Relaxed point defects in CoSi2 (Fm-3m)

Each is one defect in a periodic cell, named by the atoms that it adds and removes. Nearby atoms may have rearranged, and its site needn't be the most stable one. Unless it was free, the lattice is the bulk crystal's, which may come from another functional.

One interstitial H atom (Co16HSi32), relaxed in PBEsol with the lattice free:
49
Lattice="-5.3396 5.2773 5.3396 -5.3396 -5.2773 5.3395 5.3396 -5.2773 5.3395" pbc="T T T"
Si -1.353 -1.346 4.002
Si 1.322 -1.317 4
Si -4.007 1.32 4.008
Si -1.359 1.32 4.008
Co 0.006 -5.262 5.332
Co 5.307 -5.262 5.332
H -2.683 -4.224 5.332
Co -2.683 -2.756 5.332
Co 2.656 -2.636 5.332
Co -0.032 -0.018 5.332
Si -4.013 -6.577 6.662
Si -1.354 -6.577 6.662
Si -4.092 -3.971 6.741
Si -1.274 -3.971 6.741
Si 1.341 -3.956 6.678
Si 3.972 -3.956 6.678
Si -4.013 -1.346 6.663
Si -1.353 -1.346 6.663
Si 1.322 -1.317 6.664
Si -4.007 1.32 6.656
Si -1.359 1.32 6.656
Co -2.683 -5.262 8.021
Co 2.656 -5.295 8.021
Co -5.374 -2.626 8.024
Co 0.008 -2.626 8.024
Co -2.683 -0.018 7.983
Co -5.331 2.652 7.981
Si -1.349 -6.594 9.34
Si 1.326 -6.623 9.342
Si -6.693 -1.3 9.342
Si -4.015 -1.317 9.337
Si -1.351 -1.317 9.337
Si -6.614 1.306 9.263
Si -3.999 1.321 9.326
Si -1.368 1.321 9.326
Si -4.029 -3.956 9.356
Si -1.337 -3.956 9.356
Co 0.005 -5.295 10.672
Co -8.023 -2.616 10.672
Co -2.683 -2.636 10.672
Si -1.349 -6.594 12.004
Si -4.029 -3.956 11.987
Si -1.337 -3.956 11.987
Si -4.015 -1.317 12.006
Si -1.351 -1.317 12.006
Co -2.683 -5.262 13.322
Co -5.374 -2.626 13.32
Si -4.092 -3.971 14.602
Si -4.013 -6.577 14.682
